Relaxed point defects in MgAu2I4 (I41/a)

Each is one defect in a periodic cell, named by the atoms that it adds and removes. Nearby atoms may have rearranged, and its site needn't be the most stable one. Unless it was free, the lattice is the bulk crystal's, which may come from another functional.

One interstitial Mg atom (Au16I32Mg9, charge +2), relaxed in r2SCAN+rVV10:
57
Lattice="0 12.3204 0 12.3204 0 0 3.0801 3.0801 -13.4841" pbc="T T T"
Mg 3.137 3.179 -13.48
Mg 15.377 9.313 -13.416
I 10.996 11.022 -12.326
I 10.935 4.531 -12.059
I 4.885 4.77 -12.028
I 7.765 7.884 -11.966
I 7.464 13.856 -12.047
I 13.707 13.942 -12.002
I 4.832 10.721 -11.873
I 13.474 7.735 -11.841
Mg 11.63 9.299 -10.164
Au 9.439 11.065 -10.233
Au 9.195 4.548 -10.138
Au 3.195 4.597 -10.087
Au 9.547 7.428 -10.135
Au 2.97 10.886 -10.092
Au 3.172 13.882 -10.134
Au 9.177 13.959 -10.111
Au 2.98 7.602 -9.991
I 13.387 10.738 -8.334
I 4.988 13.738 -8.303
I 7.436 4.747 -8.248
I 7.853 10.591 -8.238
I 10.919 13.967 -8.195
I 13.834 4.427 -8.135
I 11.154 7.357 -8.082
I 4.769 7.772 -8.145
Mg 3.163 12.351 -6.817
Mg 3.145 6.088 -6.649
Mg 9.322 12.334 -6.605
Mg 9.089 6.035 -6.473
I 1.501 1.654 -5.391
I 7.62 1.761 -5.374
I 4.567 10.53 -5.355
I 10.81 4.348 -5.199
I 1.525 7.809 -5.222
I 7.67 7.974 -5.187
I 10.878 10.537 -5.23
I 4.704 4.392 -5.144
Au 4.56 12.304 -3.461
Au 7.662 12.342 -3.477
Au 1.536 12.298 -3.416
Au 10.801 12.329 -3.368
Au 1.499 6.115 -3.267
Au 10.794 6.132 -3.321
Au 4.604 6.186 -3.279
Au 7.727 6.177 -3.32
I 4.567 1.758 -1.563
I 7.731 10.606 -1.574
I 10.752 1.768 -1.474
I 7.814 4.341 -1.5
I 10.776 7.927 -1.451
I 4.489 8.024 -1.469
I 1.547 10.621 -1.444
I 1.522 4.436 -1.305
Mg 6.155 6.178 -0.38
Mg 6.094 12.3 -0.139

One interstitial Au atom (Au17I32Mg8, charge +1), loosely relaxed in r2SCAN+rVV10:
57
Lattice="0 12.3204 0 12.3204 0 0 3.0801 3.0801 -13.4841" pbc="T T T"
Mg 3.089 9.343 -13.346
I 10.894 11.141 -12.304
I 4.808 4.71 -12.05
I 10.983 4.56 -12.029
I 7.489 13.941 -12.034
I 13.718 13.912 -12.046
I 13.595 7.65 -11.911
I 7.582 7.709 -11.925
I 4.909 10.815 -11.929
Au 11.48 9.049 -10.629
Au 9.247 4.449 -10.094
Au 3.124 4.583 -10.093
Au 9.377 7.299 -10.076
Au 3.082 10.861 -10.111
Au 9.427 10.956 -10.128
Au 3.136 13.898 -10.129
Au 9.227 13.87 -10.102
Au 3.057 7.606 -10.023
I 13.598 10.753 -8.261
I 7.477 4.621 -8.207
I 7.692 10.664 -8.215
I 4.882 13.789 -8.223
I 10.98 13.88 -8.189
I 13.758 4.508 -8.136
I 11.15 7.569 -8.144
I 4.826 7.726 -8.148
Mg 3.063 12.297 -6.78
Mg 3.13 6.118 -6.658
Mg 9.182 6.135 -6.67
Mg 9.295 12.299 -6.645
I 1.504 1.727 -5.329
I 7.684 1.785 -5.35
I 10.873 10.527 -5.251
I 4.634 10.569 -5.316
I 4.689 4.391 -5.188
I 10.827 4.463 -5.25
I 1.554 7.855 -5.204
I 7.679 7.924 -5.243
Au 7.699 12.355 -3.462
Au 1.55 12.317 -3.41
Au 4.596 12.349 -3.436
Au 10.801 12.321 -3.389
Au 1.506 6.157 -3.253
Au 4.618 6.153 -3.3
Au 7.733 6.188 -3.321
Au 10.794 6.189 -3.318
I 7.712 10.615 -1.558
I 4.592 1.807 -1.547
I 10.731 1.782 -1.512
I 1.582 10.593 -1.481
I 7.769 4.447 -1.401
I 4.529 7.941 -1.438
I 10.777 7.925 -1.4
I 1.503 4.46 -1.305
Mg 6.131 0.041 -0.117
Mg 0.028 0.059 -0.083
Mg 6.095 6.159 -0.079

Mg in place of one Au atom (Au15I32Mg9, charge +1), relaxed in r2SCAN+rVV10:
56
Lattice="0 12.3204 0 12.3204 0 0 3.0801 3.0801 -13.4841" pbc="T T T"
Mg 9.256 9.299 -13.404
I 10.928 4.683 -12.051
I 7.491 7.711 -11.987
I 13.621 7.701 -12.014
I 4.79 10.775 -11.969
I 11.025 10.898 -11.998
I 7.456 13.891 -12
I 13.755 14.178 -11.995
I 4.648 4.702 -11.827
Au 3.232 13.115 -10.385
Au 9.226 4.642 -10.102
Au 3.058 7.6 -10.127
Au 9.241 7.713 -10.084
Au 3.047 10.406 -10.052
Au 9.258 10.836 -10.11
Au 9.225 13.911 -10.104
Mg 3.09 3.43 -10.023
I 13.757 4.718 -8.357
I 4.766 13.944 -8.355
I 4.845 7.628 -8.263
I 7.523 4.593 -8.155
I 10.984 7.729 -8.173
I 7.483 10.787 -8.229
I 13.618 10.818 -8.178
I 10.983 13.948 -8.2
Mg 9.244 12.339 -6.772
Mg 3.113 6.178 -6.672
Mg 9.243 6.185 -6.688
Mg 3.029 12.381 -6.693
I 4.655 10.636 -5.368
I 1.502 1.831 -5.272
I 7.661 1.757 -5.326
I 1.515 7.904 -5.268
I 7.66 7.935 -5.26
I 10.814 10.62 -5.274
I 4.661 4.427 -5.242
I 10.795 4.452 -5.211
Au 1.541 12.37 -3.387
Au 4.646 12.362 -3.434
Au 7.688 12.354 -3.397
Au 10.746 12.395 -3.394
Au 1.542 6.171 -3.343
Au 4.626 6.179 -3.328
Au 7.691 6.205 -3.336
Au 10.768 6.211 -3.316
I 4.557 1.762 -1.499
I 10.731 1.863 -1.525
I 1.608 10.587 -1.511
I 7.715 10.629 -1.469
I 1.596 4.449 -1.409
I 7.7 4.472 -1.42
I 4.587 7.921 -1.414
I 10.755 7.992 -1.433
Mg 0.144 0.189 -0.254
Mg 12.266 6.171 -0.052
Mg 6.11 0.026 -0.024

One Mg vacancy (Au16I32Mg7, charge -2), relaxed in r2SCAN+rVV10:
55
Lattice="0 12.3204 0 12.3204 0 0 3.0801 3.0801 -13.4841" pbc="T T T"
Mg 3.076 9.266 -13.369
I 11.023 4.573 -12.1
I 7.533 7.651 -12.058
I 7.466 13.926 -12.071
I 13.609 7.734 -11.953
I 4.888 10.767 -11.965
I 10.909 10.846 -12.045
I 13.644 13.801 -11.972
I 4.814 4.729 -11.901
Au 9.296 4.609 -10.177
Au 9.274 7.703 -10.15
Au 3.03 4.537 -10.07
Au 3.119 7.481 -10.13
Au 9.202 10.792 -10.103
Au 3.086 10.955 -10.117
Au 3.074 13.92 -10.111
Au 9.169 13.853 -10.122
I 13.529 4.535 -8.214
I 7.567 4.661 -8.241
I 10.989 7.717 -8.212
I 4.854 7.807 -8.226
I 13.702 10.726 -8.175
I 10.876 13.783 -8.168
I 4.842 13.9 -8.196
I 7.547 10.786 -8.114
Mg 3.073 6.117 -6.995
Mg 9.253 6.191 -6.721
Mg 3.083 12.354 -6.743
Mg 9.254 12.296 -6.495
I 4.631 4.456 -5.399
I 1.489 1.756 -5.306
I 7.594 1.777 -5.255
I 1.598 7.789 -5.327
I 7.654 7.913 -5.281
I 10.883 10.471 -5.266
I 4.669 10.622 -5.295
I 10.747 4.462 -5.216
Au 1.537 6.103 -3.354
Au 4.597 6.119 -3.416
Au 1.486 12.332 -3.37
Au 4.445 12.327 -3.353
Au 10.867 12.285 -3.396
Au 7.92 12.352 -3.362
Au 7.693 6.197 -3.345
Au 10.795 6.214 -3.299
I 10.675 1.743 -1.556
I 4.617 1.792 -1.488
I 4.552 7.835 -1.479
I 7.686 10.534 -1.529
I 1.633 10.582 -1.511
I 1.486 4.416 -1.391
I 7.763 4.447 -1.447
I 10.8 7.944 -1.379
Mg 6.161 12.319 -0.097
Mg 6.156 6.159 -0.021

Au in place of one Mg atom (Au17I32Mg7, charge -1), relaxed in r2SCAN+rVV10:
56
Lattice="0 12.3204 0 12.3204 0 0 3.0801 3.0801 -13.4841" pbc="T T T"
I 11.012 4.611 -12.034
I 4.831 4.7 -11.971
I 7.503 7.68 -12.034
I 13.659 7.687 -12.029
I 4.824 10.798 -12.027
I 10.975 10.8 -12.036
I 13.642 13.78 -11.999
I 7.468 13.871 -12.021
Au 3.099 4.613 -10.076
Au 9.26 4.622 -10.133
Au 3.091 7.698 -10.122
Au 9.248 7.698 -10.125
Au 3.069 10.794 -10.119
Au 9.239 10.783 -10.12
Au 3.044 13.839 -10.093
Au 9.231 13.862 -10.124
I 7.509 4.621 -8.223
I 13.633 4.59 -8.198
I 4.824 7.741 -8.193
I 10.984 7.714 -8.206
I 13.667 10.727 -8.182
I 7.511 10.775 -8.194
I 4.817 13.882 -8.201
I 10.972 13.858 -8.207
Mg 3.069 6.148 -6.788
Mg 9.247 6.154 -6.739
Mg 3.075 12.328 -6.743
Mg 9.25 12.325 -6.693
I 1.511 1.747 -5.3
I 7.644 1.752 -5.292
I 4.638 4.43 -5.29
I 10.79 4.419 -5.265
I 1.543 7.888 -5.273
I 7.683 7.901 -5.281
I 4.67 10.587 -5.3
I 10.816 10.564 -5.287
Au 1.542 6.149 -3.357
Au 4.621 6.161 -3.367
Au 7.701 6.165 -3.362
Au 10.781 6.168 -3.355
Au 1.554 12.293 -3.412
Au 4.609 12.31 -3.366
Au 7.706 12.336 -3.368
Au 10.772 12.356 -3.411
I 4.593 1.74 -1.457
I 10.693 1.773 -1.519
I 1.548 4.397 -1.455
I 7.727 4.417 -1.457
I 4.587 7.906 -1.459
I 10.777 7.924 -1.458
I 1.625 10.566 -1.51
I 7.72 10.579 -1.466
Au 12.318 0.014 -0.019
Mg 0.002 6.162 0
Mg 6.156 6.163 -0.013
Mg 6.157 12.318 -0.006
